Relaxed point defects in SrLa2Se4 (I-42d)

Each is one defect in a periodic cell, named by the atoms that it adds and removes. Nearby atoms may have rearranged, and its site needn't be the most stable one. Unless it was free, the lattice is the bulk crystal's, which may come from another functional.

As in place of one Se atom (AsLa16Se31Sr8, charge +1), loosely relaxed in r2SCAN:
56
Lattice="0 -9.1761 9.1492 9.1761 0 9.1492 -9.1761 0 9.1492" pbc="T T T"
Se -0.693 -1.588 2.805
La -1.185 -2.296 5.722
Se 1.582 -0.684 6.316
Sr -4.587 -0.043 6.884
Sr 4.553 -0.023 6.882
Se -3.91 -3.107 7.382
La -2.201 -5.773 8.046
La 2.291 -3.406 8.008
Se 0.689 -6.196 8.613
Se -0.684 -2.984 8.631
Sr 0.05 -0.005 9.127
Se -6.169 -0.667 9.665
Se 3.012 -0.688 9.696
La 3.424 -6.885 10.306
La -3.407 -2.291 10.298
La 5.766 -2.303 10.293
Se -2.969 -5.277 10.918
Se 3.004 -3.91 10.907
Se -6.147 -3.852 10.96
Sr 0.01 -4.559 11.436
Se 0.664 -7.593 11.858
Se -0.687 -1.576 11.949
La -2.305 -8.006 12.57
La -6.866 -1.191 12.575
La 2.286 -1.198 12.591
Se 3.895 -7.531 13.243
Se -3.889 -1.576 13.209
Se 5.279 -1.597 13.203
Se -5.269 -7.591 13.303
Sr -4.596 -4.556 13.729
Sr 4.565 -4.547 13.666
Se -1.616 -5.264 14.224
Se 1.579 -3.878 14.217
Se 7.55 -5.277 14.264
Se -7.593 -3.907 14.256
La 1.068 -6.906 14.709
La -8.002 -6.893 14.853
La -1.176 -2.283 14.859
Se -1.618 -8.473 15.486
Se 1.579 -0.676 15.499
Se -5.261 -6.185 16.545
Se -3.906 -2.988 16.523
Se 3.407 -6.233 16.627
La -2.348 -5.767 17.107
La 2.273 -3.354 17.171
As 1.198 -6.187 17.687
Se -0.708 -3.085 17.782
Sr -0.007 -0.038 18.284
Se -2.96 -8.48 18.797
Se 6.176 -8.474 18.791
La 3.457 -6.894 19.621
Se -2.939 -5.28 20.042
Sr 0.042 -4.539 20.648
Se 0.675 -7.54 21.074
La -2.3 -7.979 21.73
Se -1.631 -8.473 24.657

As in place of one Se atom (AsLa16Se31Sr8, charge +3), relaxed in r2SCAN:
56
Lattice="0 -9.1761 9.1492 9.1761 0 9.1492 -9.1761 0 9.1492" pbc="T T T"
Se -0.721 -1.618 2.65
La -1.139 -2.286 5.686
Se 1.587 -0.642 6.328
Sr 4.588 -0.034 6.893
Se -3.798 -3.112 7.35
La 2.303 -3.358 8.006
La -2.145 -5.772 8.057
Se 0.717 -6.16 8.641
Se -0.655 -2.991 8.625
Sr -0.006 -9.116 9.15
Sr -0.013 -0.07 9.136
Se -6.146 -0.596 9.672
Se 2.975 -0.624 9.691
La -3.383 -2.287 10.347
La 3.442 -6.827 10.356
La 5.625 -2.266 10.398
Se -2.973 -5.261 10.924
Se 2.989 -3.852 10.91
Se -6.171 -3.816 10.917
Sr 0.019 -4.556 11.435
Se 0.676 -7.602 11.847
Se -0.704 -1.578 11.956
La -2.312 -7.983 12.558
La -6.864 -1.182 12.574
La 2.275 -1.166 12.599
Se -3.893 -1.566 13.243
Se -5.27 -7.559 13.324
Se 3.89 -7.5 13.318
Se 5.264 -1.551 13.262
Sr 4.59 -4.53 13.642
Sr -4.577 -4.532 13.747
Se -1.615 -5.299 14.207
Se 1.613 -3.829 14.219
Se 7.567 -5.281 14.277
Se -7.569 -3.863 14.262
La 1.028 -6.888 14.657
La -1.111 -2.336 14.805
La -8.009 -6.856 14.858
Se -1.608 -8.5 15.472
Se 1.567 -0.648 15.544
Sr -4.566 -9.156 16.022
Se -5.326 -6.128 16.538
Se -3.631 -2.956 16.633
Se 3.113 -6.115 16.709
La -2.452 -5.915 17.087
La 2.541 -3.074 17.113
Se -0.26 -3.913 17.665
As 0.938 -6.081 17.826
Se -2.971 -8.484 18.812
Se 6.134 -8.435 18.783
La 3.488 -6.822 19.682
Se -2.957 -5.259 20.038
Sr 0.029 -4.573 20.755
Se 0.689 -7.569 21.076
La -2.309 -7.963 21.759
Se -1.595 -8.501 24.667

As in place of one Se atom (AsLa16Se31Sr8, charge +2, atomic moments summing to 0.5 μB), relaxed in r2SCAN:
56
Lattice="0 -9.1761 9.1492 9.1761 0 9.1492 -9.1761 0 9.1492" pbc="T T T"
Se -0.694 -1.589 2.767
La -1.16 -2.301 5.703
Se 1.58 -0.665 6.323
Sr -4.564 -0.019 6.878
Sr 4.564 -0.032 6.878
Se -3.886 -3.138 7.369
La -2.164 -5.789 8.047
La 2.3 -3.398 8.002
Se 0.708 -6.2 8.619
Se -0.681 -3.003 8.624
Sr 0.014 -0.069 9.137
Se 3.002 -0.66 9.688
Se -6.16 -0.646 9.661
La 3.431 -6.869 10.314
La -3.394 -2.296 10.309
La 5.742 -2.307 10.311
Se -2.963 -5.276 10.92
Se 3.01 -3.889 10.904
Se -6.154 -3.842 10.929
Sr 0.021 -4.558 11.43
Se 0.67 -7.6 11.84
Se -0.683 -1.583 11.956
La -2.303 -8.007 12.566
La -6.86 -1.189 12.576
La 2.295 -1.194 12.582
Se -3.887 -1.577 13.211
Se 5.286 -1.588 13.212
Se -5.262 -7.586 13.318
Se 3.897 -7.522 13.265
Sr 4.583 -4.542 13.647
Sr -4.583 -4.55 13.738
Se -1.607 -5.283 14.217
Se -7.579 -3.89 14.249
Se 1.597 -3.866 14.231
Se 7.563 -5.287 14.262
La 1.058 -6.899 14.663
La -8 -6.877 14.848
La -1.156 -2.306 14.846
Se -1.603 -8.481 15.487
Se 1.591 -0.66 15.5
Se -5.279 -6.172 16.54
Se -3.86 -2.976 16.542
Se 3.277 -6.228 16.669
La -2.386 -5.802 17.1
La 2.364 -3.187 17.143
As 1.118 -6.147 17.744
Se -0.598 -3.276 17.754
Sr -0.013 -0.036 18.281
Se -2.965 -8.482 18.797
Se 6.169 -8.468 18.782
La 3.498 -6.872 19.665
Se -2.942 -5.283 20.045
Sr 0.04 -4.543 20.678
Se 0.687 -7.546 21.047
La -2.301 -7.982 21.732
Se -1.611 -8.494 24.654

As in place of one Se atom (AsLa32Se63Sr16, charge -1), relaxed in r2SCAN:
112
Lattice="9.1761 9.1761 -9.1492 9.1761 9.1761 9.1492 9.1761 -9.1761 -9.1492" pbc="T T T"
Se 19.043 1.606 -15.486
La 16.074 1.187 -14.859
Se 14.454 -1.6 -14.238
Sr 13.77 4.587 -13.711
Sr 22.935 4.585 -13.716
Se 16.744 3.911 -13.212
La 19.539 2.306 -12.507
Se 16.742 0.671 -11.963
Sr 13.772 0.012 -11.43
Se 14.447 -2.979 -10.913
Se 13.085 2.987 -10.913
Se 14.439 6.208 -10.919
Se 23.62 6.187 -10.91
La 11.471 -3.404 -10.292
La 16.146 3.414 -10.274
La 20.608 5.697 -10.279
La 11.474 5.767 -10.295
Se 9.859 -6.194 -9.67
Se 9.859 2.98 -9.67
As 19.069 3.02 -9.651
Se 17.648 6.227 -9.667
Sr 18.36 0.035 -9.153
Sr 9.176 -0.001 -9.15
Sr 9.178 9.177 -9.141
Se 12.155 -0.683 -8.624
Se 15.366 0.678 -8.617
Se 12.16 8.494 -8.63
Se 21.331 8.507 -8.623
La 14.948 -2.29 -8.002
La 12.594 2.3 -8.014
La 14.952 6.877 -8.012
La 24.107 6.882 -8.005
Se 12.161 -3.906 -7.388
Se 15.361 3.905 -7.367
Se 12.155 5.274 -7.384
Se 21.358 5.303 -7.35
Sr 9.177 4.589 -6.862
Sr 18.361 4.572 -6.89
Sr 9.18 -4.593 -6.847
Se 8.488 -1.603 -6.344
Se 9.852 1.607 -6.342
Se 19.022 1.588 -6.32
Se 8.494 7.569 -6.34
Se 17.674 7.569 -6.339
Se 19.038 10.785 -6.338
La 11.465 -1.183 -5.712
La 6.863 1.189 -5.733
La 16.054 1.179 -5.714
La 11.468 8.006 -5.715
La 20.652 7.993 -5.721
La 16.057 10.353 -5.719
Se 5.266 -1.602 -5.1
Se 14.444 -1.608 -5.091
Se 13.074 1.604 -5.094
Se 14.451 7.565 -5.098
Se 13.094 10.777 -5.103
Se 22.262 10.784 -5.094
Sr 13.764 4.586 -4.576
Sr 22.937 4.589 -4.583
Se 10.781 -3.888 -4.069
Se 7.566 3.91 -4.054
Se 10.784 5.264 -4.055
Se 16.748 13.081 -4.052
Se 16.745 3.901 -4.048
Se 19.956 5.27 -4.047
La 7.992 -2.291 -3.431
La 10.349 2.291 -3.433
La 19.533 2.293 -3.432
La 7.998 6.887 -3.427
La 17.177 6.876 -3.436
La 19.54 11.472 -3.428
Se 10.768 -0.674 -2.812
Se 7.558 0.691 -2.819
Se 16.737 0.678 -2.801
Se 10.789 8.475 -2.81
Se 19.966 8.494 -2.808
Se 16.753 9.852 -2.814
Sr 4.583 0.005 -2.292
Sr 13.749 -0.014 -2.277
Sr 13.768 9.172 -2.288
Se 3.905 2.985 -1.764
Se 13.081 2.978 -1.765
Se 14.449 6.189 -1.769
Se 13.117 12.151 -1.794
La 6.882 3.411 -1.144
La 16.058 3.403 -1.142
La 11.466 5.774 -1.142
La 16.054 12.583 -1.137
Se 9.857 2.985 -0.522
Se 8.493 6.2 -0.517
Se 17.671 6.193 -0.523
Se 17.674 15.373 -0.519
Sr 9.18 0.004 -0.001
Se 6.194 0.686 0.519
Se 15.373 0.685 0.528
Se 12.165 8.478 0.522
Se 15.374 9.854 0.511
La 3.404 2.292 1.148
La 12.59 2.295 1.148
La 14.941 6.885 1.141
La 12.511 11.49 1.1
Se 6.195 3.907 1.766
Se 15.371 3.91 1.762
Se 12.156 5.266 1.77
Se 15.377 13.087 1.764
Sr 9.176 4.587 2.291
Se 8.49 7.562 2.816
La 11.467 8.007 3.429
Se 13.066 10.789 4.043
Se 10.784 5.273 5.095
La 7.992 6.879 5.725
Se 10.779 8.493 6.344

As in place of one Se atom (AsLa32Se63Sr16, atomic moments summing to 0.5 μB), relaxed in r2SCAN:
112
Lattice="9.1761 9.1761 -9.1492 9.1761 9.1761 9.1492 9.1761 -9.1761 -9.1492" pbc="T T T"
Se 19.017 1.596 -15.532
La 16.04 1.174 -14.877
Se 14.452 -1.596 -14.231
Sr 13.766 -4.579 -13.706
Se 16.733 3.903 -13.221
La 19.481 2.29 -12.637
Se 16.74 0.688 -11.965
Sr 13.761 0 -11.434
Se 14.447 -2.982 -10.913
Se 13.086 2.988 -10.903
Se 14.448 6.187 -10.916
Se 23.627 6.152 -10.914
La 11.467 -3.409 -10.285
La 16.075 3.391 -10.308
La 11.469 5.769 -10.289
La 20.633 5.754 -10.281
Se 9.851 -6.195 -9.678
Se 9.851 2.984 -9.68
As 19.256 3.03 -9.716
Se 17.652 6.14 -9.66
Sr 9.173 -0.002 -9.144
Sr 18.347 9.159 -9.146
Se 12.164 -0.68 -8.627
Se 15.385 0.684 -8.635
Se 12.158 8.486 -8.628
Se 21.33 8.503 -8.624
La 14.952 -2.293 -8.01
La 12.593 2.289 -8
La 14.944 6.865 -8.003
La 24.11 6.876 -7.992
Se 12.159 -3.905 -7.387
Se 15.395 3.892 -7.386
Se 12.168 5.26 -7.383
Se 21.368 5.313 -7.333
Sr 9.169 -4.579 -6.873
Sr 9.179 4.586 -6.86
Sr 18.384 4.612 -6.829
Se 8.478 -1.599 -6.344
Se 9.856 1.606 -6.344
Se 19.033 1.615 -6.345
Se 8.486 7.563 -6.34
Se 17.662 7.575 -6.336
Se 19.021 10.783 -6.338
La 11.46 -1.182 -5.717
La 6.881 1.176 -5.708
La 16.063 1.179 -5.716
La 11.461 7.984 -5.72
La 20.648 8.001 -5.714
La 16.047 10.355 -5.713
Se 5.264 -1.612 -5.095
Se 14.443 -1.61 -5.099
Se 13.085 1.6 -5.097
Se 14.437 7.566 -5.095
Se 13.068 10.785 -5.088
Se 22.247 10.782 -5.095
Sr 13.738 -4.58 -4.588
Sr 13.763 4.58 -4.57
Sr 22.931 13.76 -4.572
Se 10.766 -3.885 -4.079
Se 7.571 3.9 -4.05
Se 10.782 5.265 -4.054
Se 16.746 3.907 -4.048
Se 19.954 5.273 -4.037
Se 16.722 13.074 -4.04
La 7.997 -2.3 -3.437
La 10.355 2.291 -3.431
La 19.531 2.289 -3.425
La 7.995 6.882 -3.429
La 17.163 6.887 -3.426
La 19.518 11.464 -3.434
Se 10.77 -0.679 -2.808
Se 7.568 0.677 -2.801
Se 16.741 0.679 -2.805
Se 10.767 8.482 -2.818
Se 19.947 8.497 -2.801
Se 16.722 9.863 -2.794
Sr 4.587 -0.005 -2.276
Sr 13.759 -0.018 -2.284
Sr 13.734 9.171 -2.274
Se 3.901 2.983 -1.755
Se 13.075 2.974 -1.769
Se 14.44 6.195 -1.767
Se 12.928 12.149 -1.726
La 6.879 3.403 -1.14
La 16.048 3.405 -1.142
La 11.466 5.759 -1.138
La 16.051 12.576 -1.126
Se 9.851 2.971 -0.519
Se 8.494 6.193 -0.52
Se 17.663 6.194 -0.523
Se 17.665 15.361 -0.521
Sr 9.204 9.183 -0.015
Sr 18.346 18.343 -0.004
Se 6.191 0.674 0.528
Se 15.362 0.677 0.513
Se 12.169 8.484 0.534
Se 15.366 9.869 0.52
La 3.402 2.292 1.143
La 12.573 2.294 1.141
La 14.938 6.881 1.145
La 12.574 11.478 1.218
Se 6.192 3.902 1.768
Se 15.361 3.901 1.763
Se 12.152 5.267 1.775
Se 15.376 13.076 1.777
Sr 9.172 4.586 2.289
Se 8.49 7.57 2.809
La 11.461 7.987 3.437
Se 13.079 10.771 4.098
Se 10.768 5.262 5.101
La 7.988 6.877 5.719
Se 10.776 8.484 6.349
